Relaxed structures: amorphous Ga50In27Sn23 oxide

A learned potential made each cell by melting and quenching, and DFT then relaxed it at 0 K.

A cell of the glass, with its volume free (Ga19In11O63Sn9), relaxed in r2SCAN+rVV10:
102
Lattice="10.8779 0 0 0 10.8779 0 0 0 10.8779" pbc="T T T"
O 0.372 3.508 0.045
O 3.711 8.447 0.035
O 8.771 2.471 0.141
O 6.361 8.509 0.289
O 0.413 0.973 0.544
Ga 9.516 7.273 0.687
O 5.418 1.954 0.805
O 9.374 5.276 0.88
O 7.484 0.043 0.971
Ga 5.285 4.463 0.992
In 2.851 6.844 1.03
Ga 0.424 4.925 1.241
O 0.472 6.803 1.187
O 10.11 9.077 1.318
Ga 10.351 2.285 1.447
O 4.942 6.252 1.413
O 7.022 4.02 1.583
O 3.386 10.84 1.623
Sn 7.308 1.968 1.682
O 2.3 4.948 1.657
O 7.83 7.048 1.691
Ga 6.062 7.682 1.934
Sn 4.228 1.612 2.434
O 2.233 8.316 2.397
O 4.497 3.64 2.535
Ga 8.061 5.35 2.525
In 8.886 10.2 2.533
O 9.088 1.414 2.604
O 0.007 3.664 2.628
O 2.385 2.189 3.03
O 5.088 8.86 3.016
Ga 3.37 9.539 3.008
O 6.067 1.201 3.191
In 0.605 7.52 3.33
Sn 2.79 4.262 3.487
O 9.652 6.433 3.475
O 7.615 9.256 3.815
O 8.412 4.13 3.93
O 6.917 6.468 4.02
O 3.708 0.103 4.197
O 1.239 5.517 4.216
O 10.09 8.884 4.347
In 5.918 10.327 4.33
Sn 10.317 4.581 4.37
O 3.925 5.576 4.516
O 0.639 0.414 4.809
Ga 2.282 1.284 4.777
Sn 8.468 7.598 4.812
O 1.793 8.357 5.051
O 2.665 3.179 5.238
Ga 5.605 5.966 5.228
O 7.168 2.161 5.626
Ga 0.456 9.475 5.638
O 4.845 7.574 5.788
O 10.228 3.276 5.899
O 9.301 5.81 5.957
In 2.883 6.811 5.956
In 8.072 3.911 6.188
O 5.71 10.543 6.375
In 10.648 1.392 6.555
O 7.745 8.307 6.552
O 6.411 5.104 6.685
O 2.454 1.278 6.779
Sn 3.278 3.174 7.114
O 1.367 5.981 7.078
O 10.348 8.135 7.137
Sn 6.683 1.188 7.192
O 8.676 0.346 7.329
Ga 10.426 6.332 7.327
In 5.648 8.669 7.289
O 0.359 10.364 7.258
O 3.88 5.061 7.447
O 5.009 2.328 7.698
O 3.382 8.823 7.792
Sn 8.967 9.19 8.096
In 2.239 10.556 8.115
O 8.327 3.149 8.274
Ga 5.532 5.178 8.463
O 10.798 1.784 8.66
O 2.072 3.46 8.7
Ga 1.55 5.21 8.778
O 5.3 7.096 8.782
O 7.042 9.201 8.833
O 10.526 5.365 8.896
O 6.9 1.039 9.242
Ga 3.577 7.706 9.248
Sn 8.924 1.417 9.251
O 7.149 5.575 9.495
In 4.78 1.96 9.742
O 9.461 10.372 9.714
O 2.75 1.164 9.801
O 2.496 6.336 9.833
Ga 7.03 7.402 9.845
O 8.951 7.662 9.792
O 4.788 10.653 9.821
Ga 1.215 2.207 9.93
In 8.868 4.473 9.883
O 4.942 4.099 10.039
O 1.563 9.679 9.982
Ga 6.492 10.221 10.421
Ga 3.224 10.249 10.787
Ga 0.03 10.129 10.873

A cell of the glass, with its volume free (Ga20In10O63Sn9), relaxed in r2SCAN+rVV10:
102
Lattice="10.7479 0 0 0 10.7479 0 0 0 10.7479" pbc="T T T"
Sn 4.334 1.331 0.013
O 4.216 5.794 0.239
O 7.585 9.728 0.165
O 7.186 4.62 0.258
O 6.419 7.205 0.264
Ga 7.468 2.84 0.62
O 0.914 0.788 0.746
Ga 2.542 6.65 0.666
In 5.622 9.044 0.731
In 0.701 9.461 0.885
O 10.649 3.416 1.013
O 5.929 1.945 1.113
Ga 5.86 5.599 1.052
O 4.145 10.332 1.074
Sn 10.238 5.395 1.283
O 8.816 1.535 1.352
O 8.729 6.734 1.549
O 0.832 6.858 1.646
O 3.176 1.815 1.739
Ga 1.454 2.463 1.722
Ga 8.248 10.517 1.765
O 9.625 9.371 2.068
O 1.87 4.225 2.528
O 7.61 3.352 2.586
O 3.257 6.714 2.556
O 6.702 8.968 2.593
Ga 3.243 0.107 2.675
O 5.383 4.827 2.69
O 1.941 9.408 2.664
Ga 9.397 2.634 2.904
Ga 6.232 1.882 2.958
O 9.813 4.672 3.169
O 0.437 2.085 3.261
In 8.488 7.914 3.321
O 7.488 0.506 3.351
O 4.915 0.614 3.446
Sn 1.619 7.54 3.447
Sn 3.532 4.815 3.568
O 6.981 6.534 4.036
Ga 0.652 4.33 4.066
Ga 6.089 9.951 4.105
Sn 6.998 4.509 4.165
O 10.424 7.679 4.17
O 5.817 2.891 4.47
O 4.671 8.725 4.547
O 2.835 0.33 4.642
O 3.11 3.07 4.631
O 1.743 5.765 4.606
O 8.873 2.33 4.666
In 1.248 1.674 5.121
Ga 5.557 7.157 5.079
O 7.937 9.139 5.115
Ga 4.437 1.81 5.203
O 4.318 5.791 5.228
In 8.28 0.501 5.443
O 1.864 8.296 5.431
Ga 3.26 9.518 5.537
Ga 10.73 8.833 5.552
O 10.499 10.663 5.557
O 5.989 0.345 5.721
O 0.313 3.544 5.689
O 7.84 4.559 5.91
Ga 9.221 3.343 6.259
In 2.55 6.052 6.55
O 6.294 7.586 6.693
Ga 7.888 8.472 7.011
O 1.645 1.21 7.053
O 4.272 1.759 7.069
O 9.774 8.511 7.128
O 8.802 1.58 7.18
O 3.876 9.506 7.229
Sn 5.306 0.068 7.699
In 0.015 0.229 7.718
O 2.519 4.201 7.718
O 0.764 6.36 7.718
O 7.283 10.073 7.805
O 9.53 4.274 7.852
Ga 2.705 2.165 8.232
O 3.605 6.718 8.229
O 1.328 9.324 8.23
Ga 0.204 7.903 8.521
In 5.637 7.229 8.642
O 5.779 5.113 8.663
Ga 7.901 0.893 8.801
Sn 0.539 4.639 8.797
O 7.885 7.241 8.756
In 7.869 4.811 8.954
O 0.901 2.684 9.117
Ga 3.033 9.297 9.087
Sn 3.783 4.885 9.227
O 3.24 0.468 9.285
O 6.015 1.036 9.311
O 9.558 0.154 9.363
O 4.945 9.044 9.424
O 8.248 2.598 9.695
O 3.749 2.95 9.729
O 9.815 5.472 10.081
O 1.898 5.299 10.203
O 10.291 8.28 10.193
In 10.232 1.838 10.4
Sn 8.399 7.856 10.629
O 2.348 8.365 10.628
